Relaxed structures: amorphous SiO2/HfO2 with an oxide layer of 50% Na and 50% V

Each slab has the added oxide between SiO2 below and HfO2 above. Learned potentials melted, quenched and relaxed it. DFT then relaxed only its middle, for up to 12 steps.

A slab (Hf24Na4O108Si24V4), relaxed in r2SCAN:
164
Lattice="10.5 0 0 0 10.5 0 0 0 30" pbc="T T F"
O 2.996 5.014 5.482
O 5.246 6.572 5.822
O 5.366 3.873 5.883
Si 4.455 5.193 6.185
O 0.257 4.085 6.446
O 7.318 8.254 6.417
Si 1.819 4.564 6.549
O 7.016 1.911 6.621
O 10.146 8.079 6.771
Si 5.887 7.631 6.907
O 3.101 0.407 7.003
Si 5.922 2.995 7.143
O 2.465 3.141 7.071
O 1.563 6.036 7.213
O 4.772 8.794 7.16
Si 8.675 8.676 7.255
O 8.685 10.321 7.304
O 2.119 8.527 7.589
Si 8.118 1.306 7.655
Si 0.922 7.451 7.652
Si 3.418 9.474 7.736
Si 3.167 1.871 7.751
O 9.255 2.443 7.766
O 4.248 5.209 7.843
O 4.739 2.2 7.899
Si 10.026 3.853 7.9
O 6.521 4.073 8.234
O 9.201 5.213 8.3
O 6.17 6.789 8.281
O 8.483 7.932 8.681
Si 5.619 5.339 8.753
O 7.323 1.287 9.07
O 0.644 3.569 9.053
O 0.328 7.123 9.145
O 2.486 1.594 9.206
Si 9.276 6.598 9.199
O 3.622 9.763 9.339
Si 3.478 0.687 10.168
O 5.368 5.256 10.309
Si 6.654 0.741 10.489
O 5.005 1.121 10.515
Si 0.148 3.094 10.554
O 0.174 1.449 10.709
O 8.812 6.378 10.71
O 6.857 9.707 10.79
O 9.147 3.733 10.869
Na 4.932 8.759 11.315
O 2.592 0.476 11.486
O 1.164 3.833 11.554
O 7.367 1.598 11.73
Si 8.711 5.072 11.715
Na 8.798 8.956 11.653
Si 1.039 0.729 11.927
Si 5.552 5.3 11.918
O 7.161 5.209 12.181
O 4.606 6.636 12.262
O 1.888 6.09 12.409
O 0.586 9.746 12.502
O 4.869 4.033 12.602
Si 0.937 4.831 12.816
O 9.863 5.304 12.829
O 0.78 1.772 13.083
Si 3.155 6.836 13.072
O 2.832 8.432 13.123
Si 7.329 1.791 13.333
O 3.176 2.356 13.596
O 5.764 1.796 13.774
Si 4.625 2.956 13.813
Si 1.508 9.194 13.826
O 8.183 3.075 13.963
O 1.329 4.154 14.243
O 8.123 0.75 14.368
O 3.314 6.238 14.541
V 1.593 2.406 14.581
O 2.061 10.484 14.632
O 6.124 6.07 14.673
O 0.604 8.156 14.7
Si 8.875 2.067 15.174
O 4.815 3.744 15.227
O 10.47 2.043 15.328
V 4.736 5.546 15.311
O 2.425 2.084 16.036
O 9.657 6.474 16.449
V 10.377 7.981 16.417
V 2.505 0.136 16.521
Na 7.023 4.304 16.533
Na 6.667 0.484 16.61
O 9.184 9.106 16.607
O 4.011 9.752 16.643
O 8.314 2.352 16.652
O 1.294 9.495 16.833
O 4.658 5.984 16.876
O 0.261 7.739 18.228
O 2.738 0.742 18.349
O 10.496 0.754 18.439
O 0.078 4.173 18.399
O 7.995 0.568 18.525
O 5.293 0.768 18.495
O 5.428 4.101 18.485
O 8.101 4.349 18.462
Hf 9.357 2.488 18.644
O 2.932 4.208 18.616
O 2.968 7.672 18.583
O 5.441 7.74 18.576
O 8.241 7.694 18.649
Hf 9.43 5.944 18.712
Hf 9.337 9.53 18.805
Hf 4.201 2.502 18.942
Hf 4.221 5.948 18.902
Hf 4.265 9.363 18.867
Hf 1.419 0.732 19.989
Hf 1.462 4.207 19.98
Hf 6.807 4.212 20.036
Hf 1.575 7.725 20.01
Hf 6.721 0.719 20.067
O 0.392 6.023 20.124
Hf 6.827 7.698 20.061
O 0.35 2.47 20.196
O 0.373 9.427 20.18
O 5.665 5.927 20.31
O 5.655 9.482 20.325
O 5.606 2.474 20.386
O 8.169 2.474 20.354
O 2.912 9.515 20.433
O 2.881 2.378 20.472
O 8.205 5.914 20.474
O 2.893 5.974 20.514
O 8.171 9.483 20.51
O 7.011 0.721 22.148
O 7.012 4.199 22.149
O 7.024 7.71 22.144
O 1.76 0.721 22.159
O 1.761 4.2 22.157
O 1.773 7.71 22.154
O 4.3 7.709 22.341
O 9.552 7.708 22.345
O 4.289 0.712 22.353
O 9.541 0.712 22.354
O 4.29 4.205 22.353
O 9.541 4.205 22.355
Hf 3.173 2.459 22.645
Hf 8.424 2.458 22.638
Hf 3.185 5.958 22.636
Hf 8.437 5.956 22.631
Hf 3.184 9.459 22.637
Hf 8.437 9.459 22.629
Hf 0.515 0.709 23.745
Hf 5.768 0.71 23.737
Hf 0.516 4.205 23.744
Hf 5.768 4.205 23.737
Hf 0.522 7.707 23.738
Hf 5.774 7.708 23.729
O 1.811 2.461 24.126
O 7.061 2.459 24.117
O 1.819 5.957 24.108
O 7.069 5.957 24.1
O 1.818 9.461 24.11
O 7.069 9.461 24.098
O 4.62 2.459 24.166
O 9.867 2.458 24.168
O 4.629 5.963 24.158
O 9.878 5.961 24.162
O 4.63 9.456 24.159
O 9.877 9.455 24.161

A slab (Hf24Na4O108Si24V4), relaxed in r2SCAN:
164
Lattice="10.5 0 0 0 10.5 0 0 0 29" pbc="T T F"
O 10.183 8.895 5.118
O 0.717 1.18 5.341
O 9.416 6.224 5.389
O 10.373 3.712 5.467
O 7.665 4.291 5.739
O 4.187 0.811 5.836
Si 0.645 10.102 5.813
O 5.076 3.48 5.881
Si 9.2 7.764 5.884
O 7.568 8.087 5.938
O 2.51 2.918 6.018
Si 9.216 4.729 6.043
O 2.205 9.547 5.969
Si 0.905 2.618 6.144
O 4.89 8.663 6.291
Si 3.995 2.358 6.41
O 5.842 6.102 6.448
Si 6.223 4.49 6.487
Si 3.746 9.859 6.509
Si 6.169 7.696 6.747
O 10.27 10.38 7.146
O 9.73 7.758 7.419
O 9.373 4.705 7.673
O 0.59 2.769 7.764
O 4.166 2.169 8.03
O 6.368 3.982 8.014
O 3.679 10.112 8.13
Si 9.988 9.17 8.16
O 6.127 0.39 8.311
O 6.428 7.874 8.37
Si 10.389 3.931 8.685
Si 4.596 0.791 8.792
O 0.977 9.071 8.78
O 8.571 9.499 8.837
O 8.356 1.53 9.037
Si 7.505 0.167 9.202
O 0.993 5.006 9.153
Si 6.11 4.193 9.598
O 6.571 5.681 9.888
Si 6.753 7.254 9.857
O 9.653 3.548 10.035
O 4.561 4.05 10.09
O 1.989 7.139 10.241
Si 8.509 2.482 10.327
Si 1.368 8.621 10.263
O 4.373 0.858 10.369
O 7.053 3.192 10.497
O 8.219 7.468 10.491
Si 1.215 5.76 10.561
O 7.119 10.478 10.796
O 5.678 7.869 10.907
O 10.451 8.696 11.031
O 2.396 9.546 11.063
O 2.23 4.845 11.399
O 10.342 6.128 11.366
O 9.148 1.587 11.512
Si 3.676 4.16 11.458
Si 9.457 7.509 11.53
Si 4.191 1.327 11.905
O 3.342 2.667 11.985
Si 6.754 0.251 12.356
O 5.701 1.484 12.482
Si 5.48 8.011 12.499
O 4.564 4.901 12.554
Si 2.809 9.351 12.626
O 3.898 8.148 12.795
O 3.511 0.285 12.93
O 9.052 7.993 13
O 6.151 9.407 13.003
Si 9.306 1.376 13.11
O 7.855 0.691 13.469
O 6.145 6.917 13.489
O 9.443 2.896 13.649
O 1.667 9.047 13.655
O 10.386 0.451 13.807
V 5.28 5.398 14.091
Hf 10.246 8.905 14.364
O 6.203 4.215 14.725
O 0.459 7.132 14.873
O 9.198 5.161 15.093
V 9.598 3.563 15.25
O 4.179 5.87 15.187
Na 6.452 2.049 15.297
Na 2.619 7.508 15.418
Na 6.574 8.276 15.355
Na 1.623 1.039 15.543
O 8.772 8.534 15.917
O 0.625 3.263 15.995
O 8.379 2.871 16.207
Hf 9.735 6.728 16.325
O 0.816 9.293 16.291
O 4.254 8.94 16.766
O 0.45 5.732 17.529
O 8.411 5.792 17.64
O 2.311 0.135 17.668
O 6.072 2.511 17.682
O 2.899 2.629 17.689
O 6.538 7.905 17.735
O 6.434 10.29 17.77
O 9.808 0.104 17.949
O 6.067 5.02 17.876
O 2.974 5.163 17.876
Hf 7.773 3.786 18.006
Hf 1.223 3.893 17.958
V 1.059 9.467 17.958
V 5.097 9.012 18.131
O 10.002 7.967 18.214
Hf 8.283 9.086 18.242
Hf 4.502 3.778 18.299
O 9.781 3.379 18.38
O 2.004 8.095 18.555
O 4.634 7.598 19.236
Hf 2.744 1.22 19.32
Hf 6.246 1.172 19.299
Hf 9.664 6.2 19.283
Hf 6.428 6.435 19.272
Hf 9.808 1.481 19.424
Hf 2.852 6.456 19.359
O 7.89 2.325 19.478
O 1.164 2.439 19.539
O 4.54 10.226 19.523
O 4.512 2.312 19.713
O 8.08 7.6 19.687
O 1.074 5.276 19.83
O 8.004 10.34 19.83
O 1.026 10.362 19.809
O 7.976 4.993 19.857
O 4.52 5.119 19.879
O 2.778 0.993 21.464
O 6.277 0.99 21.465
O 9.784 0.995 21.466
O 2.776 6.242 21.463
O 6.281 6.239 21.461
O 9.788 6.244 21.464
O 2.774 3.715 21.661
O 6.277 3.712 21.658
O 9.778 3.715 21.657
O 2.779 8.965 21.664
O 6.278 8.962 21.658
O 9.78 8.965 21.663
Hf 1.027 4.832 21.947
Hf 4.525 4.827 21.943
Hf 8.026 4.827 21.945
Hf 4.527 10.079 21.949
Hf 8.027 10.077 21.95
Hf 1.029 10.08 21.951
Hf 2.774 2.242 23.05
Hf 6.275 2.241 23.049
Hf 9.777 2.244 23.05
Hf 2.778 7.491 23.05
Hf 6.278 7.489 23.047
Hf 9.781 7.493 23.052
O 4.526 0.945 23.423
O 8.024 0.946 23.421
O 1.028 0.95 23.423
O 1.028 6.198 23.423
O 4.529 6.194 23.416
O 8.029 6.196 23.416
O 1.024 3.393 23.476
O 4.526 3.387 23.471
O 8.026 3.388 23.472
O 1.03 8.641 23.48
O 4.53 8.635 23.474
O 8.026 8.637 23.475

A slab (Hf24Na4O108Si24V4), relaxed in r2SCAN:
164
Lattice="10.5 0 0 0 10.5 0 0 0 29" pbc="T T F"
O 1.71 0.561 5.183
O 2.025 3.406 5.31
O 8.828 3.955 5.621
O 2.77 6.049 5.572
O 9.518 6.581 5.562
O 4.935 7.755 5.686
O 2.35 8.626 5.69
O 10.242 9.147 5.656
Si 1.447 2 5.903
O 10.325 1.927 6.026
Si 1.227 9.735 6.026
O 7.623 1.511 6.131
Si 3.375 7.465 6.141
O 7.717 8.217 6.237
Si 2.111 4.739 6.286
Si 9.323 7.994 6.345
Si 8.882 2.516 6.398
Si 9.522 5.212 6.405
Si 6.15 8.318 6.657
O 5.924 9.937 6.749
O 0.576 4.932 6.785
Si 6.875 0.625 7.297
O 2.175 1.933 7.361
O 3.033 4.495 7.582
O 1.116 10.161 7.615
O 8.635 5.38 7.772
O 3.365 7.484 7.766
O 9.944 7.774 7.851
O 8.842 2.826 7.996
O 5.944 7.46 8.037
O 8.086 10.448 8.142
O 5.98 1.523 8.289
Si 1.67 0.915 8.513
Si 8.258 4.146 8.748
Si 4.543 7.228 8.855
O 6.67 3.954 8.971
Si 3.388 4.448 9.142
Si 5.778 2.668 9.397
O 4.259 3.124 9.411
Si 10.195 8.076 9.403
O 2.868 0.341 9.455
O 0.81 1.842 9.55
O 4.261 5.773 9.521
O 9.773 9.59 9.805
Si 8.345 10.325 9.807
O 4.38 8.439 9.87
O 1.22 7.915 9.955
O 2.081 4.186 10.072
O 9.131 4.387 10.057
O 8.515 1.338 10.392
O 9.294 7.115 10.351
Si 1.435 2.83 10.709
O 6.136 2.171 10.915
O 7.335 9.597 10.902
Si 2.79 0.386 11.079
O 2.544 1.927 11.527
Si 1.514 8.351 11.514
Si 4.319 8.547 11.467
Si 7.614 1.971 11.577
Si 9.452 4.166 11.611
O 1.561 9.974 11.602
O 0.298 3.289 11.743
O 4.133 10.192 11.73
Si 9.449 7.071 11.975
O 2.969 7.815 11.982
O 5.662 7.872 11.977
O 8.174 3.366 12.161
O 9.568 5.532 12.429
O 0.322 7.804 12.435
Si 6.97 8.78 12.374
O 8.204 7.784 12.65
O 7.617 1.083 12.905
Na 5.29 0.925 13.412
O 6.463 9.485 13.704
V 8.322 1.617 14.498
O 9.956 2.111 14.671
O 7.255 2.716 15.139
O 2.616 6.386 15.129
O 5.45 6.084 15.398
O 8.079 0.304 15.473
O 1.431 10.421 15.536
O 5.141 0.567 15.646
O 7.958 8.022 15.564
O 4.335 8.594 15.651
Hf 6.443 9.288 15.898
V 3.954 6.81 15.954
Hf 3.289 10.299 16.191
Hf 0.661 1.678 16.262
O 8.735 5.122 16.326
Na 0.568 5.604 16.284
Hf 7.21 6.352 16.349
O 2.74 1.9 16.442
O 4.976 3.45 16.398
Na 9.853 9.194 16.502
Hf 6.388 1.873 16.899
O 0.522 3.506 17.268
V 3.808 2.91 17.446
O 10.132 0.795 17.586
O 3.599 6.538 17.584
O 6.421 7.99 17.581
O 6.774 10.475 17.628
O 3.12 9.702 17.958
O 7.649 2.682 18.079
O 6.887 5.352 18.067
O 4.827 1.889 18.335
O 2.987 4.153 18.252
Hf 8.737 4.366 18.282
O 10.137 5.932 18.492
O 10.164 8.937 18.801
V 1.001 3.352 19.036
O 1.699 1.874 19.172
Hf 6.808 9.323 19.295
Hf 10.278 0.32 19.531
O 9.933 2.96 19.512
Hf 3.261 5.823 19.588
Hf 6.508 6.198 19.819
Hf 10.2 7.273 19.833
O 1.869 7.375 19.77
O 4.68 7.377 19.803
O 7.953 7.681 19.841
Hf 3.214 8.996 19.775
Na 6.368 2.448 20.137
O 8.357 10.37 20.129
O 1.557 4.649 20.194
O 4.964 4.832 20.225
O 8.15 4.918 20.198
O 5.06 9.902 20.162
O 1.497 10.015 20.289
O 3.179 0.938 21.878
O 6.679 0.945 21.883
O 10.173 0.942 21.872
O 3.188 6.186 21.873
O 6.694 6.193 21.877
O 10.178 6.188 21.868
O 3.184 3.659 22.074
O 6.683 3.666 22.08
O 10.183 3.659 22.069
O 3.186 8.911 22.065
O 6.684 8.915 22.072
O 10.181 8.914 22.062
Hf 1.433 4.772 22.355
Hf 4.934 4.777 22.362
Hf 8.436 4.781 22.359
Hf 1.432 10.026 22.351
Hf 4.934 10.029 22.363
Hf 8.432 10.033 22.357
Hf 3.18 2.188 23.465
Hf 6.681 2.195 23.47
Hf 10.179 2.189 23.461
Hf 3.185 7.44 23.456
Hf 6.689 7.443 23.462
Hf 10.184 7.442 23.452
O 1.424 0.892 23.826
O 4.927 0.895 23.839
O 8.432 0.9 23.835
O 1.433 6.145 23.821
O 4.939 6.146 23.832
O 8.444 6.149 23.834
O 1.431 3.336 23.889
O 4.928 3.338 23.894
O 8.433 3.343 23.89
O 1.435 8.586 23.876
O 4.934 8.586 23.886
O 8.437 8.593 23.883

A slab (Hf24Na4O108Si24V4), relaxed in r2SCAN:
164
Lattice="10.5 0 0 0 10.5 0 0 0 29" pbc="T T F"
O 8.546 9.016 5.12
O 9.991 1.163 5.317
O 8.214 6.169 5.35
O 1.482 3.083 5.745
O 9.409 3.753 5.763
O 6.736 4.058 5.946
Si 7.879 7.685 5.883
Si 9.007 10.452 5.872
O 2.165 5.665 6.029
O 6.249 7.796 6.039
O 7.59 0.715 6.088
Si 10.462 2.546 6.106
Si 8.198 4.75 6.193
O 3.49 7.952 6.332
O 4.088 3.887 6.366
Si 2.477 4.132 6.513
O 5.176 10.099 6.555
Si 4.969 8.501 6.777
Si 2.273 7.023 6.927
Si 5.566 3.624 6.994
O 0.841 7.789 6.976
Si 6.334 0.602 7.107
O 9.816 9.944 7.197
O 5.664 2.043 7.307
O 8.616 7.689 7.321
O 10.492 2.224 7.689
Si 10.016 8.405 7.697
O 8.33 4.993 7.809
O 2.137 4.033 8.098
O 5.89 4.426 8.393
O 4.992 8.235 8.366
O 6.987 0.029 8.472
O 2.608 6.528 8.452
Si 0.103 1.595 9.141
Si 7.31 4.896 9.073
Si 3.661 7.641 9.249
O 1.019 0.268 9.265
O 10.13 8.216 9.262
O 9.095 1.309 9.586
O 2.641 8.849 9.604
Si 2.05 3.723 9.677
Si 7.769 0.453 9.833
O 0.839 2.698 10.026
O 7.322 6.209 9.995
O 7.694 3.674 10.068
O 3.447 3.046 10.205
Si 1.677 9.848 10.413
O 1.651 4.974 10.627
O 4.331 7.161 10.629
O 8.302 9.641 10.645
Si 9.602 8.643 10.714
O 6.821 1.317 10.836
Si 7.002 2.893 11.31
O 0.469 9.233 11.345
O 2.502 0.128 11.531
Si 7.723 6.566 11.542
O 9.106 7.399 11.558
Si 4.011 3.046 11.745
O 5.566 3.599 11.659
Si 4.942 7.833 11.997
O 4.829 9.485 12.032
O 6.531 7.505 12.078
Si 1.465 4.713 12.241
O 4.338 1.603 12.417
O 8.063 2.811 12.542
O 8.056 5.312 12.474
Si 3.75 0.112 12.557
O 2.832 3.81 12.593
O 10.496 4.017 12.572
O 1.468 6.131 12.965
Na 7.627 10.344 12.97
Si 8.954 4.084 13.111
O 4.147 7.238 13.225
O 9.851 0.199 13.709
Na 1.069 9.255 13.803
O 3.271 10.326 14.065
O 10.002 7.349 14.542
O 8.811 4.242 14.707
V 0.911 6.509 14.656
Hf 4.175 7.256 15.187
O 2.152 7.633 15.178
O 6.13 7.668 15.24
O 7.878 9.828 15.245
V 9.418 0.234 15.302
O 0.718 5.085 15.464
Na 8.105 6.555 15.549
O 3.187 2.383 15.585
O 9.093 1.806 15.672
O 3.852 5.32 15.677
Hf 3.608 0.366 16.016
O 5.497 0.742 16.343
O 4.297 8.981 16.347
O 0.273 10.008 16.259
V 3.824 3.745 16.383
V 9.504 3.852 16.387
Hf 6.43 9.249 16.492
O 5.417 3.365 16.588
O 0.45 3.081 16.907
O 9.256 5.255 17.188
O 8.15 3.141 17.613
O 2.646 0.324 17.833
Hf 6.443 1.968 17.846
O 6.98 7.837 17.776
O 7.54 0.209 17.909
O 3.094 3.722 18.028
O 1.867 7.739 18.054
Hf 0.92 9.505 18.101
Hf 1.014 2.662 18.777
O 0.052 0.941 18.944
O 9.8 8.972 19.022
O 5.14 1.222 19.117
O 5.962 3.683 19.149
O 4.753 6.142 19.283
Hf 8.69 0.077 19.546
Hf 8.204 3.922 19.523
O 10.212 3.879 19.47
Hf 6.366 7.502 19.543
O 4.657 8.804 19.47
Hf 3.078 7.404 19.554
Hf 3.653 0.213 19.683
Hf 4.133 4.233 19.704
Na 9.954 6.834 19.76
O 7.788 2.008 20.051
O 2.529 2.115 20.104
O 7.546 5.797 20.084
O 2.144 9.232 20.126
O 2.423 5.563 20.157
O 7.391 9.124 20.225
O 3.587 0.368 21.776
O 8.839 0.371 21.785
O 3.585 3.872 21.777
O 8.835 3.874 21.785
O 3.587 7.371 21.776
O 8.838 7.37 21.783
O 1.059 0.376 21.975
O 6.311 0.378 21.975
O 1.057 3.875 21.973
O 6.31 3.877 21.976
O 1.06 7.375 21.974
O 6.311 7.377 21.977
Hf 2.173 2.126 22.26
Hf 7.425 2.126 22.267
Hf 2.174 5.625 22.261
Hf 7.426 5.626 22.269
Hf 2.175 9.125 22.261
Hf 7.426 9.126 22.268
Hf 4.838 0.374 23.361
Hf 10.091 0.375 23.368
Hf 4.838 3.875 23.362
Hf 10.091 3.875 23.367
Hf 4.838 7.375 23.362
Hf 10.09 7.374 23.367
O 3.543 2.123 23.731
O 8.795 2.127 23.74
O 3.545 5.626 23.732
O 8.796 5.627 23.743
O 3.545 9.123 23.734
O 8.797 9.122 23.741
O 0.736 2.126 23.788
O 5.984 2.126 23.789
O 0.738 5.624 23.787
O 5.985 5.625 23.79
O 0.737 9.126 23.787
O 5.985 9.127 23.789

A slab (Hf24Na4O108Si24V4), relaxed in r2SCAN:
164
Lattice="10.5 0 0 0 10.5 0 0 0 29" pbc="T T F"
O 1.194 2.421 5.12
O 9.444 0.815 5.479
O 3.773 2.955 5.545
O 1.853 4.984 5.502
O 1.628 7.661 5.598
Si 2.246 3.444 5.837
O 3.962 6.274 5.824
O 5.391 8.342 5.754
O 7.312 9.922 5.778
O 5.031 0.62 5.894
Si 0.433 1.247 5.941
O 1.341 10.381 5.898
O 9.752 8.802 6.068
Si 2.404 6.354 6.192
O 6.418 5.698 6.325
Si 0.856 8.887 6.336
Si 8.786 10.09 6.331
Si 5.823 9.786 6.367
Si 4.861 2.137 6.452
O 6.269 3.005 6.464
Si 5.295 6.881 6.467
Si 6.443 4.4 7.317
O 0.125 1.775 7.445
O 2.088 3.343 7.436
O 2.34 6.485 7.822
O 1.108 8.76 7.933
O 8.699 10.322 7.946
O 4.353 1.982 8.003
O 5.719 9.681 7.996
O 5.27 7.155 8.069
O 5.158 4.375 8.312
O 7.704 4.504 8.348
Si 0.986 2.712 8.425
Si 1.553 7.498 8.835
Si 5.941 8.342 8.925
Si 4.497 3.135 9.133
O 0.121 3.906 9.072
O 7.572 8.155 9.059
Si 8.438 9.525 9.321
O 0.314 6.619 9.372
O 1.538 1.736 9.56
O 3.19 3.812 9.812
Si 7.709 4.539 10.031
Si 0.114 5.179 10.046
O 2.383 8.065 10.095
O 9.825 9.329 10.158
O 5.303 2.363 10.313
O 5.167 8.507 10.306
O 7.477 10.338 10.345
O 7.793 2.999 10.582
O 9.097 5.217 10.631
O 6.442 5.197 10.8
O 2.675 0.073 11.118
Si 1.7 1.366 11.108
O 1.258 4.946 11.204
Si 2.691 4.107 11.33
Si 6.487 2.497 11.417
Si 2.4 9.008 11.409
O 0.261 0.869 11.692
Si 10.184 9.845 11.668
O 2.255 2.642 11.94
Si 5.133 8.257 11.905
Si 7.351 10.257 11.97
O 3.848 4.888 12.103
O 0.934 8.894 12.172
O 6.883 1.235 12.33
Si 5.512 5.161 12.33
O 5.477 6.805 12.323
O 3.583 8.536 12.4
O 5.954 3.518 12.536
O 6.23 9.259 12.533
O 8.824 9.818 12.544
Na 9.873 4.586 12.915
O 8.279 3.603 14.01
O 5.914 5.257 14.013
Na 1.829 7.505 14.343
O 0.707 5.433 14.353
V 6.791 3.806 14.614
O 5.984 2.203 14.865
O 5.371 10.133 15.438
O 2.577 0.22 16.019
V 6.335 0.997 16.032
V 0.725 5.301 16.025
O 7.923 0.565 16.114
Na 5.145 6.077 16.127
O 3.49 8.002 16.076
Na 10.363 2.304 16.242
V 3.84 9.661 16.202
O 6.95 4.176 16.259
O 2.016 4.207 16.366
O 1.122 7.001 16.395
O 9.776 4.458 16.532
O 6.125 1.558 17.65
O 4.125 9.862 17.859
Hf 8.089 4.403 18.025
O 3.753 5.71 17.951
O 1.141 2.227 18.128
O 3.72 2.35 18.112
O 8.77 2.362 18.118
O 6.562 6.128 18.051
Hf 2.352 7.36 18.082
O 9.147 9.318 18.125
O 9.062 6.183 18.16
O 1.544 9.331 18.212
O 6.613 9.323 18.217
Hf 2.543 4.015 18.426
O 1.247 5.672 18.372
Hf 7.953 0.499 18.455
Hf 2.527 0.68 18.473
Hf 7.872 7.721 18.659
O 4.058 7.711 19.408
Hf 5.155 5.862 19.495
Hf 5.168 2.361 19.588
O 6.587 3.967 19.589
Hf 10.331 2.405 19.672
Hf 0.057 9.348 19.652
Hf 5.192 9.379 19.664
O 9.301 4.196 19.754
Hf 10.362 5.936 19.754
O 4.023 0.592 19.939
O 9.353 0.59 19.912
O 4.075 4.112 19.897
O 1.332 7.57 20.03
O 1.339 0.596 20.126
O 6.621 0.689 20.066
O 1.338 3.933 20.139
O 9.275 7.708 20.124
O 6.514 7.606 20.175
O 0.197 2.347 21.766
O 5.447 2.346 21.767
O 0.196 5.849 21.765
O 5.446 5.849 21.766
O 0.196 9.35 21.764
O 5.446 9.347 21.765
O 2.725 2.34 21.962
O 7.974 2.342 21.963
O 2.724 5.839 21.961
O 7.975 5.84 21.964
O 2.724 9.34 21.962
O 7.974 9.34 21.961
Hf 6.861 0.59 22.25
Hf 1.612 4.09 22.25
Hf 1.612 7.591 22.248
Hf 1.611 0.591 22.251
Hf 6.862 4.092 22.251
Hf 6.862 7.59 22.25
Hf 9.448 5.84 23.35
Hf 4.197 9.339 23.35
Hf 4.197 2.34 23.352
Hf 9.448 2.341 23.352
Hf 4.197 5.84 23.351
Hf 9.447 9.34 23.351
O 0.243 0.595 23.724
O 5.493 0.592 23.722
O 0.243 4.096 23.72
O 5.492 4.095 23.723
O 0.243 7.595 23.721
O 5.492 7.595 23.723
O 3.052 0.589 23.776
O 8.302 0.59 23.774
O 3.051 4.089 23.776
O 8.302 4.09 23.779
O 3.052 7.589 23.774
O 8.303 7.59 23.776

A slab (Hf24Na4O108Si24V4), relaxed in r2SCAN:
164
Lattice="10.5 0 0 0 10.5 0 0 0 29" pbc="T T F"
O 4.05 3.231 5.155
O 6.595 4.036 5.227
O 1.349 4.02 5.407
O 7.47 6.649 5.418
O 6.12 1.372 5.564
O 3.249 5.728 5.638
O 5.039 7.69 5.573
Si 5.555 2.891 5.739
O 9.084 4.483 5.826
O 6.96 9.418 5.774
Si 2.902 4.169 5.887
Si 7.578 5.099 5.992
Si 6.583 7.89 6.054
O 8.576 0.774 6.246
Si 0.034 3.964 6.392
Si 3.808 7.034 6.402
Si 7.029 0.372 6.5
O 2.605 8.134 6.511
O 0.534 10.145 6.744
O 0.008 2.388 6.779
Si 9.966 0.881 7.056
O 5.448 2.96 7.346
Si 1.488 8.949 7.397
O 2.979 3.756 7.479
O 6.995 5.216 7.527
O 0.316 5.029 7.583
O 6.71 7.757 7.678
O 4.504 6.445 7.776
O 0.514 7.755 7.953
O 6.599 0.377 8.125
Si 6.077 6.374 8.245
Si 4.164 3.02 8.303
O 2.411 9.719 8.483
O 9.461 0.794 8.586
Si 0.559 6.25 8.594
O 3.743 1.508 8.711
Si 7.793 1.173 9.09
O 7.23 2.696 9.195
O 2.09 6.192 9.218
Si 2.775 0.451 9.46
O 4.773 3.801 9.588
O 6.294 5.757 9.724
O 10.099 6.101 9.895
O 1.436 1.2 10.001
Si 6.714 4.095 10.036
O 0.425 3.594 10.143
O 4.279 7.753 10.211
O 8.265 4.434 10.428
Si 3.025 6.667 10.454
O 7.735 0.536 10.563
Si 9.793 4.682 10.651
O 3.471 10.285 10.761
Si 1.444 2.557 10.887
Na 7.48 8.666 10.935
O 3.002 2.912 11.037
O 3.579 5.403 11.263
Si 3.624 8.784 11.348
Si 4.282 3.933 11.365
O 2.261 7.809 11.417
O 5.978 3.755 11.508
Si 8.024 0.762 12.196
O 9.978 4.588 12.259
O 0.932 2.37 12.444
O 8.885 2.134 12.51
O 8.663 9.909 12.635
O 6.696 7.637 12.725
O 4.358 8.949 12.745
O 6.527 1.196 12.763
Si 10.054 3.119 12.977
O 4.254 3.606 13.093
Na 9.939 8.284 13.338
O 4.468 6.417 13.614
V 5.852 2.566 13.65
V 5.453 7.802 13.732
Na 2.819 1.696 13.891
O 1.555 5.333 14.013
O 10.178 3.528 14.545
O 7.025 3.251 14.567
O 9.439 6.159 14.595
Hf 3.424 4.973 14.651
Si 0.179 5.12 14.838
O 4.977 1.879 14.882
O 5.454 9.276 15.018
O 6.361 6.943 15.222
O 9.053 8.851 15.423
O 2.678 3.223 15.628
Hf 8.2 7.031 15.927
O 5.223 4.542 15.999
O 3.307 6.311 16.105
O 0.485 5.278 16.406
V 5.688 9.737 16.642
Na 10.028 2.338 16.745
Hf 6.14 2.824 16.711
O 0.933 9.257 16.694
O 6.363 0.804 16.846
V 9.778 9.248 16.926
Hf 5.327 6.273 16.963
Si 2.778 2.545 17.095
O 6.799 8.532 17.226
O 2.087 1.122 17.291
O 8.008 3.209 17.306
O 7.357 6.001 17.456
O 4.218 9.546 17.478
O 9.13 0.195 17.554
O 4.285 2.55 17.718
Hf 1.845 5.779 17.749
O 9.263 7.752 17.736
O 2.128 3.701 18.129
O 4.034 5.492 18.302
O 2.273 7.635 18.344
Hf 2.202 9.777 18.344
O 6.069 3.671 18.943
O 0.419 5.318 19.134
O 5.644 7.282 19.076
O 10.084 2.493 19.179
Hf 8.052 3.711 19.211
Hf 7.655 7.399 19.151
O 0.558 10.154 19.341
Hf 4.124 3.794 19.51
Hf 9.284 0.432 19.658
Hf 3.785 7.312 19.738
Hf 0.937 3.656 19.936
O 8.172 9.194 20.008
O 8.018 5.632 20.057
O 3.121 9.161 20.104
O 7.918 1.968 20.169
O 2.708 2.481 20.18
O 2.864 5.459 20.243
O 4.23 0.381 21.794
O 9.479 0.382 21.787
O 4.228 3.877 21.794
O 9.477 3.879 21.789
O 4.225 7.375 21.788
O 9.475 7.377 21.782
O 1.7 0.38 21.988
O 6.947 0.377 21.984
O 1.698 3.878 21.988
O 6.947 3.876 21.987
O 1.694 7.378 21.977
O 6.945 7.377 21.977
Hf 2.814 2.13 22.278
Hf 8.063 2.127 22.271
Hf 2.811 5.63 22.272
Hf 8.061 5.628 22.266
Hf 2.811 9.127 22.27
Hf 8.061 9.127 22.264
Hf 0.225 0.377 23.375
Hf 5.476 0.375 23.379
Hf 0.223 3.878 23.377
Hf 5.475 3.876 23.38
Hf 0.222 7.377 23.369
Hf 5.474 7.375 23.372
O 9.426 2.13 23.749
O 4.176 5.631 23.749
O 9.424 5.633 23.745
O 4.178 9.126 23.744
O 9.427 9.129 23.739
O 1.368 2.128 23.802
O 4.177 2.13 23.758
O 6.62 2.124 23.798
O 1.367 5.631 23.796
O 6.619 5.628 23.794
O 1.369 9.125 23.794
O 6.621 9.123 23.794
